Relaxed structures from a DFT study of the asymmetric 83° grain boundary (0 1 -3)/(-5 6 7) in D022 Al3Ti

They can include metastable forms and reference structures, such as a clean host or a free molecule. Learned potentials proposed many of the starting structures, and made any amorphous part.

A form of the boundary (216 Al and 72 Ti atoms), relaxed in r2SCAN:
288
Lattice="11.9442 0 0.0105 3.5161 11.4963 0.0043 5.3596 -0.8494 33.3401" pbc="T T T"
Al 1.758 5.748 0
Al 4.844 8.043 0.004
Al 7.936 10.345 0.006
Al 12.272 1.189 0.569
Al 3.422 3.49 0.565
Al 6.508 5.792 0.573
Al 9.587 8.083 0.575
Al 12.683 10.379 0.578
Ti 5.082 1.237 1.129
Ti 8.167 3.527 1.144
Ti 11.257 5.826 1.145
Ti 5.483 10.423 1.132
Ti 14.338 8.12 1.15
Al 9.816 1.265 1.701
Al 12.919 3.572 1.703
Al 4.06 5.876 1.721
Al 7.143 8.173 1.718
Al 10.234 10.465 1.709
Al 2.626 1.317 2.252
Al 5.716 3.624 2.264
Al 8.804 5.917 2.268
Al 11.881 8.206 2.283
Al 14.975 10.509 2.278
Al 7.365 1.338 2.843
Al 10.475 3.645 2.849
Al 7.778 10.556 2.83
Al 13.556 5.942 2.857
Al 4.696 8.255 2.86
Ti 12.117 1.392 3.416
Ti 3.287 3.693 3.445
Ti 6.372 5.997 3.44
Ti 9.435 8.285 3.431
Ti 12.517 10.572 3.425
Al 4.939 1.431 3.967
Al 8.025 3.717 3.974
Al 11.108 6.028 4.013
Al 14.183 8.33 3.994
Al 5.331 10.631 3.987
Al 9.616 1.474 4.51
Al 12.754 3.781 4.53
Al 3.908 6.114 4.549
Al 10.075 10.68 4.542
Al 7.004 8.402 4.576
Al 2.48 1.519 5.021
Al 5.597 3.799 5.121
Al 8.68 6.103 5.119
Al 11.721 8.41 5.143
Al 14.802 10.711 5.106
Ti 7.632 10.796 5.621
Ti 10.34 3.834 5.713
Ti 4.569 8.502 5.735
Ti 7.147 1.543 5.823
Ti 13.409 6.126 5.76
Al 11.924 1.595 6.201
Al 3.197 4.007 6.207
Al 6.22 6.199 6.157
Al 9.269 8.453 6.271
Al 12.286 10.769 6.335
Al 7.841 4.012 6.704
Al 4.562 1.73 6.767
Al 14 8.564 6.811
Al 10.884 6.213 6.875
Al 5.24 11.182 6.954
Al 9.487 1.632 7.21
Al 12.69 3.95 7.318
Al 9.732 10.847 7.347
Al 3.651 6.235 7.546
Al 7.081 9.166 7.638
Ti 14.587 10.973 7.875
Ti 11.593 8.612 8.006
Ti 5.602 4.13 8.288
Ti 8.505 6.089 8.278
Al 4.357 8.967 8.257
Al 13.089 6.332 8.4
Al 5.898 6.966 8.501
Al 10.335 3.903 8.619
Al 3.086 3.077 8.735
Ti 12.66 1.807 9.009
Al 7.896 2.744 9.042
Al 5.651 1.414 9.215
Al 3.2 0.197 9.278
Ti 11.524 11.206 9.366
Al 10.167 1.261 9.608
Al 13.729 9.402 9.834
Al 8.989 10.067 9.797
Al 16.273 10.767 9.968
Ti 6.522 8.924 10.248
Al 11.086 5.881 10.365
Al 15.986 7.853 10.491
Al 11.289 8.606 10.541
Al 3.927 5.127 10.615
Al 8.833 7.466 10.564
Al 13.447 4.084 10.848
Al 6.499 6.179 10.792
Ti 13.56 6.841 10.803
Ti 8.754 4.596 10.942
Al 6.263 3.487 11.099
Ti 3.87 2.307 11.269
Al 11.076 2.986 11.276
Al 13.367 1.293 11.64
Al 8.567 1.815 11.574
Al 6.158 0.628 11.737
Ti 10.945 0.091 11.852
Al 7.234 11.025 11.958
Al 12.005 10.56 12.166
Ti 9.552 9.379 12.423
Al 16.782 9.877 12.351
Al 14.303 8.838 12.489
Al 7.15 8.223 12.698
Al 11.91 7.701 12.836
Al 9.484 6.561 12.945
Ti 4.737 7.07 12.857
Ti 11.8 4.926 13.097
Al 14.254 5.98 13.107
Al 7.062 5.396 13.2
Al 4.617 4.303 13.259
Al 14.123 3.209 13.497
Al 9.375 3.781 13.463
Ti 6.938 2.636 13.657
Al 11.694 2.086 13.784
Al 4.486 1.533 13.872
Al 9.273 0.97 14.052
Ti 14.006 0.405 14.152
Al 6.813 -0.147 14.278
Al 15.09 10.784 14.402
Al 7.89 10.229 14.523
Ti 12.654 9.676 14.665
Al 5.466 9.09 14.811
Al 10.21 8.549 14.9
Al 14.976 7.987 15.005
Ti 7.784 7.401 15.144
Al 12.547 6.862 15.238
Al 5.35 6.293 15.338
Al 10.107 5.741 15.429
Ti 14.874 5.171 15.528
Al 12.433 4.066 15.687
Al 7.69 4.604 15.65
Al 5.246 3.489 15.818
Al 14.748 2.384 16.026
Ti 10.009 2.946 15.957
Al 7.565 1.821 16.177
Al 12.327 1.255 16.302
Ti 5.128 0.703 16.413
Al 9.887 0.134 16.548
Al 2.694 -0.423 16.668
Al 10.962 10.516 16.787
Ti 15.721 9.948 16.923
Al 8.522 9.396 17.034
Al 13.285 8.83 17.159
Al 6.102 8.266 17.309
Ti 10.84 7.704 17.378
Al 15.603 7.162 17.517
Al 8.416 6.584 17.649
Al 13.159 6.047 17.685
Ti 5.975 5.48 17.808
Al 10.742 4.909 17.907
Al 15.499 4.357 17.997
Al 8.302 3.788 18.098
Ti 13.065 3.25 18.192
Al 5.873 2.664 18.331
Al 10.64 2.102 18.436
Al 15.383 1.56 18.525
Ti 8.195 0.975 18.671
Al 12.96 0.421 18.812
Al 5.759 -0.134 18.933
Al 14.036 10.798 19.058
Ti 6.843 10.245 19.184
Al 11.577 9.68 19.283
Al 16.363 9.117 19.463
Al 9.155 8.565 19.551
Ti 13.912 8.015 19.679
Al 6.726 7.441 19.839
Al 11.474 6.87 19.873
Al 13.788 5.255 20.136
Al 16.232 6.347 20.076
Al 6.595 4.671 20.229
Ti 9.049 5.724 20.239
Al 11.366 4.089 20.391
Al 8.939 2.95 20.5
Ti 16.113 3.581 20.478
Al 13.699 2.427 20.638
Al 6.546 1.812 20.847
Ti 11.297 1.272 20.913
Al 4.067 0.774 20.985
Al 8.844 0.09 21.169
Al 13.616 -0.375 21.378
Ti 9.904 10.559 21.483
Al 14.692 10.022 21.598
Al 7.482 9.357 21.696
Al 12.282 8.836 21.761
Al 9.773 7.665 22.059
Ti 16.979 8.343 22.066
Al 14.586 7.163 22.236
Ti 12.095 6.054 22.394
Ti 7.289 3.809 22.532
Al 14.35 4.472 22.544
Al 7.403 6.567 22.487
Al 16.922 5.524 22.721
Al 9.56 2.045 22.794
Al 4.863 2.797 22.845
Al 12.016 3.185 22.771
Al 9.764 4.77 22.97
Ti 14.327 1.726 23.088
Al 4.577 -0.116 23.368
Al 11.86 0.583 23.538
Al 7.12 1.248 23.501
Al 10.682 9.39 23.727
Ti 9.325 -0.556 23.969
Al 15.199 9.236 24.12
Al 17.649 10.453 24.057
Al 12.953 7.906 24.294
Ti 8.189 8.843 24.327
Al 17.764 7.573 24.6
Al 10.515 6.747 24.716
Al 14.951 3.684 24.834
Al 7.76 4.319 24.936
Ti 15.247 6.521 25.047
Al 16.492 1.683 25.078
Ti 12.344 4.562 25.058
Ti 9.256 2.039 25.329
Ti 6.262 -0.322 25.461
Al 13.768 1.484 25.698
Al 17.198 4.415 25.789
Al 11.118 -0.196 25.988
Al 8.159 6.701 26.018
Al 11.363 9.018 26.125
Al 15.609 -0.532 26.382
Al 6.849 2.086 26.525
Al 9.965 4.437 26.461
Al 13.008 6.638 26.632
Al 16.288 8.92 26.569
Al 8.563 -0.119 27
Al 11.58 2.198 27.064
Al 17.652 6.643 27.128
Al 8.926 9.055 27.135
Al 14.629 4.451 27.179
Ti 13.703 9.107 27.513
Ti 16.28 2.148 27.601
Ti 7.441 4.524 27.575
Ti 10.51 6.816 27.622
Ti 13.217 -0.145 27.715
Al 6.048 -0.061 28.229
Al 9.128 2.241 28.192
Al 12.17 4.548 28.216
Al 15.252 6.852 28.214
Al 18.37 9.131 28.315
Al 10.774 -0.029 28.793
Al 13.845 2.249 28.76
Al 16.941 4.537 28.786
Al 8.095 6.869 28.806
Al 11.233 9.176 28.825
Al 15.518 0.019 29.348
Al 6.666 2.321 29.341
Al 9.741 4.623 29.322
Al 12.824 6.933 29.361
Al 15.91 9.219 29.369
Ti 8.332 0.079 29.911
Ti 11.414 2.366 29.905
Ti 14.478 4.653 29.895
Ti 17.562 6.957 29.89
Ti 8.732 9.259 29.919
Al 13.071 0.094 30.505
Al 16.153 2.395 30.475
Al 7.293 4.708 30.478
Al 10.374 7.005 30.486
Al 13.484 9.312 30.492
Al 5.874 0.141 31.058
Al 8.968 2.445 31.053
Al 12.045 4.734 31.068
Al 15.133 7.027 31.072
Al 18.223 9.333 31.083
Al 10.615 0.186 31.627
Al 13.706 2.477 31.617
Al 16.789 4.775 31.614
Al 7.93 7.078 31.633
Al 11.033 9.385 31.634
Ti 15.366 0.227 32.203
Ti 6.511 2.53 32.185
Ti 9.592 4.824 32.191
Ti 12.682 7.124 32.192
Ti 15.767 9.414 32.207
Al 8.167 0.271 32.757
Al 11.262 2.567 32.76
Al 14.342 4.859 32.762
Al 17.427 7.16 32.77
Al 8.577 9.461 32.767
Al 12.913 0.305 33.329
Al 16.005 2.607 33.332
